Relaxed point defects in ZnBeSi2N4 (I-4)

Each is one defect in a periodic cell, named by the atoms that it adds and removes. Nearby atoms may have rearranged, and its site needn't be the most stable one. Unless it was free, the lattice is the bulk crystal's, which may come from another functional.

One interstitial Se atom (Be12N48SeSi24Zn12, charge -2), loosely relaxed in r2SCAN:
97
Lattice="-6.3597 -6.3597 -4.1283 6.3597 -6.3597 -4.1283 4.2398 -4.2398 8.2566" pbc="T T T"
N 1.139 -11.661 -7.139
Be -0.056 -10.632 -6.214
N 0.894 -9.39 -5.281
N -3.274 -9.436 -5.237
Zn 1.946 -10.754 -4.299
Si 4.317 -8.681 -4.255
Zn 2.128 -6.447 -4.152
Zn 6.306 -6.414 -4.152
Zn 2.128 -14.788 -4.075
Si -0.04 -8.453 -4.121
Zn -2.122 -6.367 -4.096
N 4.433 -10.496 -3.822
N 3.288 -13.634 -2.995
N 0.84 -11.777 -3.002
N -0.94 -9.442 -3.015
N 5.141 -7.588 -3.044
N -3.331 -7.536 -3.05
N 0.741 -7.344 -3.019
N 3.287 -5.269 -3.042
N -0.977 -5.138 -3.032
Se 2.742 -9.223 -2.77
Be 2.115 -12.731 -2.055
Si 4.416 -10.811 -2.087
Be 6.316 -8.527 -2.062
Si -4.303 -6.453 -2.068
Si 4.204 -6.416 -2.082
Be -2.105 -4.185 -2.069
Be 2.118 -4.248 -2.081
Si -0.04 -10.589 -2.042
Be -2.147 -8.406 -2.033
Si -0.104 -6.239 -2.026
Be 1.648 -8.082 -1.714
N -1.018 -2.914 -1.382
N -3.21 -5.535 -1.17
N 3.068 -15.781 -1.107
N 3.077 -11.568 -1.082
N -1.184 -11.516 -1.109
N 5.401 -9.715 -1.088
N -3.095 -9.59 -1.1
N 7.272 -7.351 -1.088
N -1.186 -7.18 -1.063
N 5.34 -5.471 -1.109
N 1.122 -5.393 -1.082
N 3.054 -7.177 -0.992
N 0.95 -9.676 -0.922
Zn 0.029 -12.685 -0.062
Zn 4.2 -8.523 -0.052
Zn 4.219 -12.754 0.011
Si 2.097 -10.606 0.003
Si 6.376 -10.611 0.024
Si -2.114 -10.521 -0.02
Si 6.303 -6.404 0.012
Zn -0.011 -4.232 0.011
Zn 4.238 -4.246 0.007
Si 2.105 -2.141 -0.019
Zn -0.099 -8.34 0.102
Si 2.089 -6.279 0.089
Si -2.071 -6.115 0.096
N 2.997 -13.896 1.105
N 1.185 -11.594 1.111
N 5.414 -11.589 1.097
N -1.215 -9.573 1.129
N 3.047 -9.645 1.107
N 7.277 -9.616 1.12
N 5.376 -7.378 1.111
N 1.183 -3.1 1.111
N 1.252 -7.361 1.166
N 3.039 -5.324 1.163
N -0.964 -5.784 1.453
Be 8.479 -10.619 2.047
Si 2.096 -12.738 2.058
Si 6.335 -12.735 2.05
Be 0.017 -10.573 2.071
Be 4.227 -10.619 2.051
Si 2.15 -8.51 2.089
Si 6.33 -8.501 2.068
Si -2.15 -8.441 2.09
Be 4.212 -6.357 2.087
Si 2.114 -4.199 2.119
Be 0.123 -6.525 2.246
N -0.929 -11.757 2.994
N 3.22 -11.794 3.017
N 7.518 -11.838 2.957
N 0.997 -9.427 3.043
N 5.205 -9.441 3.031
N 3.271 -7.555 3.038
N 7.475 -7.576 3.018
N 1.067 -5.161 3.128
N -1.004 -7.672 3.15
Si 4.258 -8.471 4.126
Si 8.443 -8.512 4.119
Si -0.017 -8.569 4.185
Zn 2.156 -6.389 4.21
N 0.893 -7.537 5.242
N 5.246 -7.488 5.159
N 3.352 -5.144 5.173
Si 4.344 -6.276 6.068

One interstitial Se atom (Be12N48SeSi24Zn12), loosely relaxed in r2SCAN:
97
Lattice="-6.3597 -6.3597 -4.1283 6.3597 -6.3597 -4.1283 4.2398 -4.2398 8.2566" pbc="T T T"
N 1.216 -11.566 -7.169
Be -0.024 -10.628 -6.218
N -3.21 -9.426 -5.291
N 1.266 -13.5 -5.155
N 0.93 -9.476 -5.229
Si -4.122 -8.479 -4.204
Si 4.161 -8.485 -4.167
Zn 2.069 -10.652 -4.141
Si -0.023 -8.502 -4.141
N 4.916 -7.157 -3.355
N 3.193 -5.131 -3.05
N 3.331 -13.684 -3.042
N 0.869 -11.758 -3.044
N -0.957 -9.472 -3.033
N 3.195 -9.495 -3.045
N -3.276 -7.468 -3.045
N 0.89 -7.502 -3.047
N -0.926 -5.215 -3.044
Be 2.035 -12.757 -2.085
Si 4.097 -10.714 -2.067
Si -0.032 -10.618 -2.075
Be -2.097 -8.483 -2.066
Be 2.06 -8.489 -2.089
Si -0.006 -6.347 -2.073
Si 4.123 -6.277 -2.116
Si -4.102 -6.237 -2.09
Be -2.067 -4.209 -2.067
Be 2.074 -4.211 -2.089
Se 5.479 -8.611 -1.965
N 3.081 -15.736 -1.152
N 5.369 -5.472 -1.161
N 2.942 -11.639 -1.137
N -1.156 -11.549 -1.103
N 1.097 -9.683 -1.112
N -1.142 -7.288 -1.117
N 3.007 -7.26 -1.147
N 1.092 -5.396 -1.085
N -2.997 -5.339 -1.121
N -1.138 -3.029 -1.091
N 5.053 -10.113 -0.769
Si 6.361 -6.385 -0.054
Zn 4.206 -12.719 -0.03
Si -2.101 -10.617 0.023
Si 2.062 -10.632 -0.018
Zn -0.013 -8.481 -0.008
Si 2.078 -6.354 -0.018
Si -2.1 -6.346 -0.018
Zn 4.251 -4.272 -0.029
Si 6.344 -10.747 0.075
Zn 8.533 -8.535 0.109
Zn 4.109 -8.437 0.072
Zn -0.007 -4.168 0.077
N 1.489 -3.194 1.022
N 3.044 -13.889 1.061
N 1.16 -11.607 1.096
N 2.974 -9.656 1.106
N 7.26 -9.67 1.089
N -1.185 -9.625 1.114
N 5.437 -7.374 1.057
N 1.168 -7.336 1.097
N 3.101 -5.461 1.085
N -1.206 -5.384 1.108
N 5.409 -11.7 1.168
Si 2.136 -12.74 2.01
Be 4.221 -10.644 2.046
Si 2.087 -8.491 2.05
Si 6.327 -8.516 2.031
Be 4.253 -6.401 2.043
Si 6.323 -12.812 2.08
Be 0.004 -10.609 2.058
Be 8.463 -10.632 2.069
Si -2.117 -8.462 2.054
Be -0.012 -6.354 2.055
Si 2.229 -4.334 2.069
Be 1.07 -2.05 2.122
N 3.252 -11.817 2.997
N 7.424 -11.838 2.977
N 0.961 -9.411 3.017
N 5.186 -9.425 2.991
N 3.247 -7.569 3.002
N 7.455 -7.581 2.979
N -0.977 -7.538 3.013
N 1 -5.171 3.011
N 3.283 -3.33 3.046
Zn 2.157 -10.581 4.074
Zn 6.332 -10.616 4.096
Zn -2.071 -10.543 4.056
Si 0.001 -8.466 4.106
Si 4.232 -8.486 4.107
Si 8.443 -8.48 4.093
Zn 2.136 -6.376 4.136
Zn 6.347 -6.389 4.11
N 0.941 -7.521 5.217
N 5.137 -7.493 5.218
N 3.313 -5.224 5.245
Si 4.238 -6.363 6.205
N 5.406 -5.451 7.156

One interstitial Se atom (Be12N48SeSi24Zn12, charge +2), loosely relaxed in r2SCAN:
97
Lattice="-6.3597 -6.3597 -4.1283 6.3597 -6.3597 -4.1283 4.2398 -4.2398 8.2566" pbc="T T T"
N 1.138 -11.657 -7.161
Be -0.03 -10.493 -6.199
N -3.23 -9.442 -5.254
N 0.96 -9.467 -5.218
N 1.109 -13.321 -5.148
Si -4.178 -8.52 -4.159
Zn 2.124 -10.62 -4.114
Si -0.015 -8.514 -4.126
Si 4.255 -8.473 -4.121
Si 0.014 -12.661 -4.019
N 5.052 -7.171 -3.154
N 3.267 -13.712 -3.083
N 0.914 -11.693 -2.956
N -0.949 -9.484 -3.021
N 3.328 -9.462 -2.999
N -3.319 -7.529 -3.013
N 0.928 -7.549 -3.042
N -0.917 -5.259 -3.035
N 3.194 -5.151 -3.045
Se 6.206 -9.011 -2.23
Be 6.349 -6.409 -2.184
Be 2.067 -12.755 -2.061
Si 4.127 -10.745 -2.098
Be -2.117 -8.518 -2.057
Be 2.096 -8.516 -2.069
Si 0.003 -6.416 -2.086
Si -4.084 -6.295 -2.054
Si 4.049 -6.274 -2.077
Be -2.082 -4.244 -2.078
Be 2.068 -4.236 -2.085
Si -0.025 -10.584 -2.014
N 3.036 -15.737 -1.163
N 3.013 -11.615 -1.108
N -1.159 -11.545 -1.087
N 1.13 -9.669 -1.081
N -1.146 -7.333 -1.12
N 3.08 -7.326 -1.116
N 1.148 -5.504 -1.127
N 5.369 -5.483 -1.141
N -2.995 -5.366 -1.111
N -1.134 -3.047 -1.107
N 5.205 -9.967 -0.953
Zn 8.408 -8.486 -0.079
Zn -0.062 -4.365 -0.114
Zn 4.222 -12.745 -0.01
Si 2.091 -10.63 0.001
Zn -0.018 -8.5 0.018
Zn 4.21 -8.491 0.021
Si -2.11 -6.398 -0.022
Si 2.102 -6.416 0.007
Zn 4.224 -4.254 0.021
Si 6.385 -10.742 0.078
N 1.395 -3.395 0.942
N 3.034 -13.887 1.086
N 5.425 -11.672 1.145
N 1.174 -11.606 1.105
N 3.038 -9.659 1.098
N -1.214 -9.64 1.118
N 7.268 -9.648 1.07
N 1.179 -7.373 1.117
N 5.443 -7.374 1.08
N 3.117 -5.499 1.097
N -1.201 -5.45 1.107
Si 2.12 -12.736 2.046
Be 0.017 -10.623 2.045
Be 8.454 -10.626 2.041
Si -2.164 -8.467 2.018
Si 6.356 -12.793 2.09
Be 4.232 -10.641 2.067
Si 2.11 -8.52 2.067
Si 6.349 -8.519 2.051
Be -0.01 -6.411 2.063
Be 4.253 -6.424 2.075
Si 2.223 -4.394 2.093
N 3.259 -11.829 3.016
N 7.485 -11.834 3.018
N 0.959 -9.447 3.027
N 5.209 -9.444 2.997
N -1.014 -7.581 3.012
N 3.257 -7.598 3.023
N 7.463 -7.566 3.001
N 0.993 -5.225 3.031
N 3.247 -3.349 3.032
Zn -2.107 -10.566 3.816
Zn 2.135 -10.628 4.108
Zn 6.332 -10.639 4.096
Si -0.036 -8.51 4.099
Si 4.241 -8.525 4.115
Si 8.434 -8.475 4.107
Zn 6.341 -6.382 4.125
Si 4.228 -4.264 4.148
Zn 2.126 -6.436 4.155
N 0.896 -7.568 5.227
N 5.15 -7.531 5.218
N 3.3 -5.249 5.242
Si 4.237 -6.403 6.171
N 5.397 -5.505 7.149

One interstitial Se atom (Be12N48SeSi24Zn12, charge +4), loosely relaxed in r2SCAN:
97
Lattice="-6.3597 -6.3597 -4.1283 6.3597 -6.3597 -4.1283 4.2398 -4.2398 8.2566" pbc="T T T"
N 1.18 -11.576 -7.166
Be -0.013 -10.614 -6.232
N 0.985 -13.647 -5.252
N -3.277 -9.41 -5.277
N 0.961 -9.372 -5.224
Si 0.022 -12.714 -4.157
Zn -2.134 -10.579 -4.184
Zn 2.107 -10.635 -4.209
Si 4.363 -8.498 -4.225
Si -0.127 -8.444 -4.238
N 3.564 -9.676 -3.158
N 0.67 -7.286 -3.186
N -0.944 -9.425 -3.065
N -3.319 -7.495 -3.066
N -1.011 -5.126 -3.077
N 3.302 -13.704 -3.043
N 0.936 -11.712 -3.044
N 5.174 -7.528 -3.039
N 3.305 -5.246 -3.05
Se 2.138 -8.472 -2.554
Si -0.07 -10.612 -2.154
Be 2.129 -12.761 -2.099
Si 4.375 -10.731 -2.063
Be -2.175 -8.458 -2.106
Be 6.407 -8.492 -2.09
Si -4.243 -6.364 -2.097
Si 4.304 -6.334 -2.136
Si -0.139 -6.231 -2.091
Be -2.144 -4.2 -2.116
Be 2.111 -4.209 -2.125
N -1.195 -7.252 -1.161
N 1.106 -5.401 -1.174
N -1.081 -3.053 -1.189
N 3.106 -15.785 -1.123
N 3.142 -11.57 -1.147
N -1.143 -11.497 -1.143
N 5.44 -9.726 -1.128
N 1.178 -9.616 -1.117
N 3.083 -7.318 -1.075
N -3.104 -5.424 -1.131
N 5.369 -5.442 -1.116
Be 2.124 -8.468 -0.098
Zn 4.269 -12.773 0.007
Si 2.173 -10.74 -0.032
Si 6.412 -10.639 -0.005
Zn 4.456 -8.526 -0.009
Zn -0.207 -8.429 -0.018
Si -2.151 -6.362 -0.016
Si 2.06 -6.204 -0.025
Zn -0.012 -4.216 -0.014
Si 2.114 -2.113 -0.039
N 2.964 -9.518 0.938
N 1.27 -7.433 0.944
N 1.168 -11.589 1.032
N 3.037 -13.878 1.077
N 5.44 -11.588 1.09
N -1.205 -9.631 1.078
N 7.306 -9.64 1.092
N 5.455 -7.316 1.09
N -1.11 -5.476 1.074
N 3.043 -5.355 1.063
N 1.191 -3.095 1.071
Si 2.078 -12.74 2
Si 6.363 -12.729 2.047
Be -0.017 -10.596 2.029
Be 8.515 -10.588 2.034
Si -2.134 -8.485 2.049
Si 6.384 -8.485 2.036
Be 4.236 -6.353 2.021
Si 2.112 -4.217 2.047
Be 4.316 -10.65 2.062
Si 2.116 -8.477 2.13
Be -0.031 -6.371 2.08
N 3.199 -11.754 2.91
N 7.502 -11.831 3.042
N 0.966 -9.403 2.994
N 5.192 -9.403 2.964
N -0.966 -7.564 2.99
N 7.512 -7.564 2.993
N 3.264 -7.527 2.976
N 0.996 -5.206 2.985
N 3.252 -3.299 2.993
Zn 6.363 -10.546 4.039
Zn 6.348 -6.371 4.041
Zn -2.095 -10.606 4.092
Zn 2.097 -10.591 4.101
Si -0.01 -8.483 4.119
Si 4.229 -8.455 4.089
Si 8.485 -8.497 4.094
Zn 2.122 -6.363 4.127
Si 4.215 -4.233 4.095
Zn 2.115 -2.122 4.109
N 0.913 -7.495 5.212
N 5.192 -7.497 5.162
N 3.316 -5.221 5.196
Si 4.282 -6.351 6.124
N 5.394 -5.423 7.106

One interstitial Se atom (Be12N48SeSi24Zn12, charge +6), loosely relaxed in r2SCAN:
97
Lattice="-6.3597 -6.3597 -4.1283 6.3597 -6.3597 -4.1283 4.2398 -4.2398 8.2566" pbc="T T T"
N 1.121 -11.575 -7.12
Be -0.028 -10.583 -6.146
N 0.951 -9.395 -5.177
N -3.132 -9.278 -5.073
Zn 2.088 -6.547 -4.152
Zn 2.055 -10.585 -4.077
Si -0.035 -8.476 -4.085
Si -4.228 -8.403 -4.128
Zn -2.204 -6.412 -4.095
Zn 6.327 -6.356 -4.108
Zn -2.099 -10.6 -4.018
Si 4.176 -8.439 -4.014
N 3.295 -5.244 -3.12
N 3.297 -13.632 -2.961
N 0.891 -11.737 -2.969
N -0.956 -9.424 -2.961
N 3.25 -9.429 -2.973
N 5.124 -7.472 -2.962
N -1.021 -5.221 -2.967
N -3.422 -7.523 -2.927
N 0.878 -7.468 -2.949
Be 2.125 -12.616 -2.068
Si -0.169 -6.429 -2.065
Be -2.306 -4.373 -2.118
Si -0.03 -10.569 -2.026
Si 4.142 -10.496 -1.958
Be -2.19 -8.517 -2.027
Be 2.031 -8.459 -1.993
Si -4.353 -6.351 -2.018
Si 4.197 -6.325 -2.015
Be 6.191 -8.359 -1.901
Zn 2.182 -4.238 -1.797
N 3.111 -15.757 -1.112
N -1.203 -11.496 -1.092
N 3.089 -11.519 -1.072
N 1.123 -9.661 -1.058
N 5.345 -9.641 -1.057
N -1.229 -7.32 -1.063
N 2.991 -7.211 -1.08
N -3.188 -5.426 -1.076
N 5.322 -5.405 -1.066
N 7.259 -7.29 -1.049
N 0.888 -5.441 -0.856
N -1.041 -3.116 -0.949
Si 2.231 -14.822 0.004
Zn 4.247 -12.703 0.034
Zn 0.006 -12.525 -0.016
Si 2.106 -10.578 0.043
Zn -0.043 -8.5 0.025
Zn 4.17 -8.441 0.048
Zn 8.441 -8.444 0.047
Si -2.234 -6.392 -0.04
Si 6.301 -6.328 0.049
Si 6.324 -10.597 0.052
Se -0.076 -4.235 0.092
Si 2.105 -6.435 0.164
N -1.207 -5.251 1.044
N 1.094 -3.217 1.038
N 3.047 -13.839 1.143
N 1.192 -11.557 1.15
N -1.227 -9.619 1.12
N 7.27 -9.617 1.136
N 5.378 -7.325 1.14
N 5.419 -11.571 1.165
N 3.047 -9.621 1.152
N 1.135 -7.388 1.177
N 3.012 -5.386 1.156
Si 6.328 -8.471 2.012
Si 6.331 -12.754 2.094
Si 2.164 -12.664 2.096
Be -0.013 -10.566 2.081
Be 4.2 -10.648 2.078
Be 8.474 -10.594 2.09
Si -2.111 -8.464 2.077
Si 2.07 -8.534 2.118
Be 4.224 -6.369 2.121
Be 0.084 -6.48 2.222
Si 2.12 -4.325 2.174
N 7.549 -11.856 3.021
N 3.183 -7.557 3.044
N 3.274 -11.74 3.074
N 0.93 -9.442 3.075
N -0.99 -7.536 3.055
N 0.919 -5.19 3.064
N 3.177 -3.308 3.066
N 5.274 -9.331 3.177
N 7.384 -7.623 3.168
Si 4.072 -8.485 4.144
Si -0.049 -8.504 4.165
Zn 2.071 -6.382 4.19
Si 4.194 -4.227 4.16
Be 6.334 -8.478 4.252
N 5.126 -7.495 5.163
N 0.897 -7.536 5.272
N 3.28 -5.246 5.271
Si 4.292 -6.308 6.159
N 5.361 -5.433 7.17

One interstitial Se atom (Be12N48SeSi24Zn12, charge -1, atomic moments summing to 0.5 μB), loosely relaxed in r2SCAN:
97
Lattice="-6.3597 -6.3597 -4.1283 6.3597 -6.3597 -4.1283 4.2398 -4.2398 8.2566" pbc="T T T"
N 1.21 -11.566 -7.166
Be -0.029 -10.633 -6.217
N -3.209 -9.407 -5.287
N 0.927 -9.477 -5.234
N 1.299 -13.469 -5.086
Si -4.146 -8.469 -4.186
Si 4.151 -8.485 -4.165
Zn 2.07 -10.654 -4.144
Si -0.02 -8.502 -4.142
N 4.832 -7.117 -3.403
N 3.332 -13.698 -3.045
N 0.867 -11.747 -3.034
N -0.952 -9.471 -3.033
N 3.194 -9.492 -3.041
N -3.259 -7.469 -3.038
N 0.894 -7.501 -3.047
N -0.921 -5.217 -3.041
N 3.18 -5.113 -3.036
Be 2.036 -12.761 -2.093
Si 4.101 -10.701 -2.064
Si -0.03 -10.616 -2.072
Be -2.092 -8.484 -2.065
Be 2.065 -8.487 -2.087
Si -4.124 -6.254 -2.081
Si -0.001 -6.347 -2.067
Si 4.115 -6.28 -2.113
Be -2.072 -4.213 -2.067
Be 2.073 -4.197 -2.078
Se 5.571 -8.556 -2.038
N 5.364 -5.473 -1.158
N 3.084 -15.741 -1.145
N -1.146 -11.555 -1.098
N 2.936 -11.638 -1.144
N 1.097 -9.678 -1.108
N -1.137 -7.288 -1.112
N 3.008 -7.265 -1.138
N 1.097 -5.4 -1.08
N -2.996 -5.34 -1.126
N -1.145 -3.027 -1.097
N 5.019 -10.1 -0.768
Zn 4.202 -12.715 -0.041
Si 6.333 -10.715 0.048
Si -2.097 -10.62 0.023
Si 2.068 -10.628 -0.02
Zn -0.014 -8.48 -0.002
Zn 4.136 -8.45 0.037
Si 2.084 -6.353 -0.004
Si 6.372 -6.386 -0.049
Si -2.107 -6.349 -0.015
Zn 4.237 -4.27 -0.023
Zn -0.009 -4.163 0.082
N 1.516 -3.238 0.983
N 3.043 -13.887 1.06
N 1.167 -11.604 1.093
N 2.977 -9.651 1.105
N 7.254 -9.683 1.112
N -1.182 -9.63 1.116
N 5.438 -7.377 1.059
N 1.168 -7.338 1.104
N 3.106 -5.468 1.106
N -1.21 -5.382 1.108
N 5.403 -11.693 1.151
Si 2.137 -12.737 2.013
Be 4.225 -10.642 2.039
Si 6.329 -8.52 2.033
Be 4.257 -6.405 2.043
Si 6.311 -12.81 2.061
Be 0.002 -10.612 2.056
Be 8.452 -10.636 2.076
Si -2.124 -8.469 2.054
Si 2.091 -8.492 2.053
Be -0.014 -6.354 2.063
Si 2.212 -4.317 2.081
Be 1.106 -2.039 2.105
N 7.409 -11.853 2.96
N 3.258 -11.814 2.996
N 0.963 -9.417 3.018
N 5.185 -9.427 2.996
N 3.248 -7.571 3.009
N 7.456 -7.583 2.981
N -0.979 -7.547 3.013
N 0.99 -5.185 3.013
N 3.311 -3.336 3.043
Zn -2.067 -10.583 4.092
Zn 2.159 -10.585 4.081
Zn 6.346 -10.617 4.094
Si -0.003 -8.474 4.108
Si 4.233 -8.488 4.11
Si 8.442 -8.486 4.096
Zn 2.127 -6.374 4.135
Zn 6.354 -6.392 4.114
Zn 2.147 -2.207 4.218
N 0.937 -7.527 5.213
N 5.135 -7.492 5.22
N 3.309 -5.224 5.241
Si 4.233 -6.36 6.203
N 5.406 -5.447 7.136

One interstitial Se atom (Be12N48SeSi24Zn12, charge +1, atomic moments summing to 0.7 μB), loosely relaxed in r2SCAN:
97
Lattice="-6.3597 -6.3597 -4.1283 6.3597 -6.3597 -4.1283 4.2398 -4.2398 8.2566" pbc="T T T"
N 1.136 -11.66 -7.165
Be -0.023 -10.536 -6.207
N -3.196 -9.423 -5.3
N 0.957 -9.477 -5.214
N 1.108 -13.321 -5.142
Si -4.145 -8.506 -4.194
Zn 2.134 -10.614 -4.099
Si -0.018 -8.517 -4.131
Si 4.264 -8.452 -4.104
Si 0.005 -12.656 -4.027
N 5.033 -7.167 -3.172
N 3.263 -13.716 -3.084
N 3.182 -5.138 -3.051
N 0.906 -11.689 -2.962
N -0.958 -9.483 -3.027
N 3.342 -9.453 -2.997
N -3.31 -7.51 -3.022
N 0.919 -7.544 -3.044
N -0.919 -5.253 -3.031
Be 6.304 -6.549 -2.19
Be 2.065 -12.753 -2.063
Si 4.138 -10.713 -2.062
Se 6.415 -9.151 -2.076
Be -2.13 -8.513 -2.06
Be 2.101 -8.507 -2.071
Si -0.001 -6.407 -2.078
Si -4.095 -6.288 -2.057
Si 4.041 -6.279 -2.101
Be -2.079 -4.24 -2.063
Be 2.074 -4.22 -2.088
Si -0.03 -10.581 -2.02
N 3.036 -15.74 -1.17
N 5.362 -5.498 -1.155
N 2.992 -11.624 -1.12
N -1.156 -11.543 -1.085
N 1.127 -9.662 -1.09
N -1.151 -7.323 -1.115
N 3.062 -7.314 -1.126
N 1.134 -5.491 -1.119
N -3.001 -5.365 -1.105
N -1.124 -3.036 -1.084
N 5.082 -9.959 -0.835
Zn 8.391 -8.507 -0.082
Zn -0.047 -4.328 -0.061
Zn 4.228 -12.732 -0.019
Si 2.093 -10.622 -0.008
Zn -0.021 -8.495 0.013
Zn 4.184 -8.458 0.031
Si -2.114 -6.389 -0.009
Si 2.096 -6.407 0.005
Zn 4.209 -4.257 0.006
Si 6.353 -10.722 0.059
N 1.52 -3.404 0.835
N 3.052 -13.895 1.069
N 1.181 -11.602 1.091
N 3.016 -9.652 1.109
N 7.263 -9.664 1.089
N -1.216 -9.638 1.109
N 1.174 -7.371 1.114
N 5.444 -7.366 1.086
N 3.129 -5.519 1.1
N -1.211 -5.441 1.124
N 5.431 -11.686 1.155
Si 2.145 -12.73 2.017
Be 0.012 -10.623 2.04
Be 8.439 -10.629 2.041
Si -2.167 -8.468 2.015
Si 6.347 -8.523 2.048
Si 6.355 -12.801 2.093
Be 4.237 -10.64 2.058
Si 2.1 -8.517 2.068
Be -0.009 -6.406 2.07
Be 4.251 -6.425 2.074
Si 2.217 -4.381 2.068
N 3.268 -11.823 3.007
N 7.48 -11.842 3.021
N 0.954 -9.445 3.028
N 5.202 -9.438 2.998
N -1.016 -7.585 3.01
N 3.249 -7.598 3.028
N 7.46 -7.568 2.997
N 0.985 -5.248 3.024
N 3.25 -3.352 3.028
Zn -2.113 -10.575 3.828
Zn 2.142 -10.619 4.101
Zn 6.329 -10.637 4.089
Si -0.04 -8.514 4.102
Si 4.236 -8.519 4.117
Si 8.435 -8.477 4.1
Zn 6.344 -6.382 4.123
Si 4.223 -4.264 4.144
Zn 2.113 -6.433 4.155
N 0.898 -7.578 5.234
N 5.146 -7.523 5.218
N 3.296 -5.25 5.24
Si 4.24 -6.394 6.179
N 5.416 -5.484 7.125

One interstitial Se atom (Be12N48SeSi24Zn12, charge +3, atomic moments summing to 0.7 μB), loosely relaxed in r2SCAN:
97
Lattice="-6.3597 -6.3597 -4.1283 6.3597 -6.3597 -4.1283 4.2398 -4.2398 8.2566" pbc="T T T"
N 1.134 -11.665 -7.156
Be -0.033 -10.475 -6.195
N -3.232 -9.448 -5.253
N 1.052 -13.417 -5.194
N 0.96 -9.456 -5.218
Si -4.166 -8.516 -4.171
Zn 2.125 -10.608 -4.116
Si -0.017 -8.508 -4.122
Si 4.224 -8.441 -4.147
Si -0.018 -12.681 -4.026
N 5.039 -7.171 -3.158
N 3.275 -13.71 -3.075
N 0.917 -11.715 -2.989
N -0.944 -9.488 -3.022
N 3.352 -9.448 -3.004
N -3.314 -7.546 -3.014
N 0.927 -7.543 -3.036
N -0.925 -5.255 -3.024
N 3.188 -5.146 -3.046
Se 6.285 -8.969 -2.233
Be 6.32 -6.36 -2.219
Be 2.073 -12.756 -2.065
Si 4.131 -10.734 -2.105
Be -2.105 -8.529 -2.053
Be 2.09 -8.509 -2.063
Si -0.002 -6.411 -2.081
Si -4.094 -6.322 -2.075
Si 4.03 -6.274 -2.079
Be -2.101 -4.253 -2.072
Be 2.067 -4.23 -2.087
Si -0.02 -10.597 -2.029
N 3.035 -15.734 -1.165
N -1.151 -11.554 -1.092
N 3.031 -11.597 -1.111
N 1.131 -9.678 -1.094
N -1.146 -7.332 -1.116
N 3.068 -7.322 -1.112
N 1.141 -5.488 -1.11
N 5.361 -5.483 -1.144
N -3.033 -5.396 -1.105
N -1.138 -3.039 -1.084
N 5.27 -9.918 -0.992
Zn -0.061 -4.359 -0.104
Zn 4.22 -12.748 -0.015
Si 2.091 -10.627 0
Zn -0.015 -8.506 0.013
Zn 4.198 -8.488 0.02
Si -2.11 -6.403 -0.021
Si 2.097 -6.416 0.016
Zn 4.227 -4.252 0.023
Si 6.401 -10.747 0.083
N 1.394 -3.383 0.99
N 3.033 -13.886 1.085
N 5.414 -11.661 1.13
N 1.176 -11.606 1.102
N 3.039 -9.658 1.093
N -1.206 -9.645 1.12
N 7.27 -9.647 1.072
N 1.176 -7.377 1.12
N 5.433 -7.385 1.082
N 3.12 -5.501 1.098
N -1.199 -5.438 1.105
Si 2.121 -12.734 2.045
Be 0.023 -10.622 2.044
Be 8.457 -10.62 2.04
Si -2.154 -8.472 2.022
Si 6.343 -12.785 2.078
Be 4.227 -10.636 2.067
Si 2.109 -8.521 2.071
Si 6.346 -8.521 2.059
Be -0.004 -6.42 2.068
Be 4.252 -6.43 2.083
Si 2.245 -4.42 2.118
N 3.257 -11.826 3.017
N 7.468 -11.817 3.001
N 0.961 -9.451 3.032
N 5.202 -9.442 3
N -1.01 -7.581 3.014
N 3.253 -7.598 3.027
N 7.465 -7.561 2.997
N 1 -5.233 3.036
N 3.26 -3.358 3.038
Zn -2.111 -10.568 3.8
Zn 2.14 -10.625 4.109
Zn 6.32 -10.629 4.099
Si -0.032 -8.513 4.101
Si 4.237 -8.522 4.12
Si 8.43 -8.473 4.105
Zn 6.342 -6.387 4.128
Zn 2.09 -2.151 4.091
Zn 2.13 -6.444 4.168
Si 4.244 -4.276 4.154
N 0.891 -7.57 5.235
N 5.148 -7.531 5.225
N 3.302 -5.25 5.248
Si 4.236 -6.404 6.174
N 5.398 -5.51 7.154
